Relaxed crystal structures

MgTl (Pm-3m), relaxed in r2SCAN:
{"group": "Pm-3m", "cell": {"a": 3.631}, "sites": [["Mg", "1a", 0, 0, 0], ["Tl", "1b", 0.5, 0.5, 0.5]]}

LiPb (Pm-3m), relaxed in r2SCAN:
{"group": "Pm-3m", "cell": {"a": 3.54}, "sites": [["Li", "1a", 0, 0, 0], ["Pb", "1b", 0.5, 0.5, 0.5]]}

MgCd (Pm-3m), relaxed in r2SCAN:
{"group": "Pm-3m", "cell": {"a": 3.473}, "sites": [["Mg", "1a", 0, 0, 0], ["Cd", "1b", 0.5, 0.5, 0.5]]}

VRe (Pm-3m), relaxed in r2SCAN:
{"group": "Pm-3m", "cell": {"a": 3.021}, "sites": [["V", "1a", 0, 0, 0], ["Re", "1b", 0.5, 0.5, 0.5]]}

TaTc (Pm-3m), relaxed in r2SCAN:
{"group": "Pm-3m", "cell": {"a": 3.171}, "sites": [["Ta", "1a", 0, 0, 0], ["Tc", "1b", 0.5, 0.5, 0.5]]}

WMo (Pm-3m), relaxed in r2SCAN:
{"group": "Pm-3m", "cell": {"a": 3.159}, "sites": [["Mo", "1a", 0, 0, 0], ["W", "1b", 0.5, 0.5, 0.5]]}

VMn (Pm-3m), relaxed in r2SCAN:
{"group": "Pm-3m", "cell": {"a": 2.975}, "sites": [["V", "1a", 0, 0, 0], ["Mn", "1b", 0.5, 0.5, 0.5]]}

HgIn (Pm-3m), relaxed in PBEsol:
{"group": "Pm-3m", "cell": {"a": 3.657}, "sites": [["In", "1a", 0, 0, 0], ["Hg", "1b", 0.5, 0.5, 0.5]]}

CdIn (Pm-3m), relaxed in PBEsol:
{"group": "Pm-3m", "cell": {"a": 3.632}, "sites": [["In", "1a", 0, 0, 0], ["Cd", "1b", 0.5, 0.5, 0.5]]}

RuAl (Pm-3m), relaxed in r2SCAN:
{"group": "Pm-3m", "cell": {"a": 2.982}, "sites": [["Al", "1a", 0, 0, 0], ["Ru", "1b", 0.5, 0.5, 0.5]]}

VTc (Pm-3m), relaxed in PBEsol:
{"group": "Pm-3m", "cell": {"a": 2.988}, "sites": [["V", "1a", 0, 0, 0], ["Tc", "1b", 0.5, 0.5, 0.5]]}
